Relaxed structures: Im-3m Nb(100) on Pnma Sr3GeO(010)

5 cells of Nb(100) on 1 of Sr3GeO(010), with [012] along [100]; the film is strained by −3.2% and −3.4% in the plane and +3.9% along its normal. The learned potential PET-MAD placed the film on the substrate, for up to three pairs of terminations. DFT then relaxed up to 6 Å on each side of the interface, with the rest of the substrate held and the rest of the film rigid, and the same atoms of each slab alone.

The interface (Ge10Nb35O10Sr30), relaxed in r2SCAN+rVV10:
85
Lattice="7.1166 0 0 0 7.1282 0 0 0 50.4" pbc="T T F"
O 3.639 3.915 6.88
Sr 5.51 5 7.079
Sr 2.041 5.384 7.121
Sr 3.467 2.792 8.908
Sr 7.018 0.613 9.184
Ge 0.242 3.669 9.234
Ge 3.856 6.902 9.194
Sr 5.536 5.107 11.33
Sr 2.006 5.509 11.316
O 0.027 0.052 11.652
O 3.579 3.509 11.724
Sr 5.129 1.579 12.009
Sr 1.606 1.997 12.014
Ge 3.441 0.027 14.208
Ge 6.999 3.537 14.208
Sr 3.603 3.969 14.208
Sr 0.045 6.723 14.208
Sr 5.167 1.61 16.43
Sr 1.608 1.954 16.43
O 0 0 16.725
O 3.558 3.564 16.725
Sr 5.508 5.174 17.02
Sr 1.95 5.518 17.02
Sr 7.072 0.405 19.242
Sr 3.513 3.159 19.242
Ge 0.117 3.591 19.242
Ge 3.675 7.101 19.242
Sr 5.508 5.174 21.465
Sr 1.95 5.518 21.465
O 0 0 21.759
O 3.558 3.564 21.759
Sr 5.167 1.61 22.054
Sr 1.608 1.954 22.054
Ge 3.441 0.027 24.276
Ge 6.999 3.537 24.276
Sr 3.603 3.969 24.276
Sr 0.045 6.723 24.276
Sr 1.638 1.925 26.45
Sr 5.232 1.676 26.466
O 0.003 0.045 26.775
O 3.554 3.535 26.787
Sr 5.449 5.258 27.07
Sr 1.902 5.507 27.077
Ge 0.153 3.669 29.062
Ge 3.756 6.997 29.196
Sr 3.446 2.852 29.381
Sr 7.007 0.737 29.553
Sr 5.439 5.021 31.109
Sr 1.906 5.377 31.084
O 3.357 3.574 31.77
Nb 2.49 2.068 33.09
Nb 5.009 0.679 33.342
Nb 6.884 3.153 33.478
Nb 0.6 6.655 33.51
Nb 3.74 4.594 33.619
Nb 3.003 7.002 35.039
Nb 1.612 4.154 35.115
Nb 5.885 5.62 35.126
Nb 0.252 1.338 35.21
Nb 4.503 2.679 35.159
Nb 5.165 0.602 36.829
Nb 6.648 3.496 36.848
Nb 3.784 4.9 36.784
Nb 0.929 6.332 36.818
Nb 2.376 2.039 36.862
Nb 0.233 1.358 38.536
Nb 4.503 2.784 38.536
Nb 1.656 4.209 38.536
Nb 5.926 5.635 38.536
Nb 3.079 7.06 38.536
Nb 5.213 0.646 40.247
Nb 2.367 2.072 40.247
Nb 6.637 3.497 40.247
Nb 3.79 4.923 40.247
Nb 0.943 6.349 40.247
Nb 0.233 1.36 41.941
Nb 4.503 2.785 41.941
Nb 1.656 4.211 41.941
Nb 5.926 5.636 41.941
Nb 3.079 7.062 41.941
Nb 5.214 0.649 43.526
Nb 2.367 2.075 43.526
Nb 6.637 3.5 43.526
Nb 3.79 4.926 43.526
Nb 0.944 6.352 43.526

The strained slab of Im-3m Nb(100) alone (Nb35), relaxed in r2SCAN+rVV10:
35
Lattice="7.1166 0 0 0 7.1282 0 0 0 23.04" pbc="T T F"
Nb 5.231 0.637 6.508
Nb 2.385 2.063 6.508
Nb 6.654 3.489 6.508
Nb 3.808 4.914 6.508
Nb 0.961 6.34 6.508
Nb 0.249 1.356 8.101
Nb 4.519 2.782 8.101
Nb 1.672 4.207 8.101
Nb 5.942 5.633 8.101
Nb 3.096 7.059 8.101
Nb 5.23 0.647 9.764
Nb 2.384 2.073 9.764
Nb 6.653 3.498 9.764
Nb 3.807 4.924 9.764
Nb 0.96 6.35 9.764
Nb 0.248 1.363 11.518
Nb 4.518 2.788 11.518
Nb 1.672 4.214 11.518
Nb 5.942 5.639 11.518
Nb 3.095 7.065 11.518
Nb 5.229 0.651 13.229
Nb 2.383 2.076 13.229
Nb 6.652 3.502 13.229
Nb 3.806 4.928 13.229
Nb 0.959 6.353 13.229
Nb 0.248 1.364 14.923
Nb 4.519 2.79 14.923
Nb 1.672 4.215 14.923
Nb 5.942 5.641 14.923
Nb 3.095 7.067 14.923
Nb 5.229 0.653 16.508
Nb 2.383 2.079 16.508
Nb 6.653 3.505 16.508
Nb 3.806 4.93 16.508
Nb 0.959 6.356 16.508
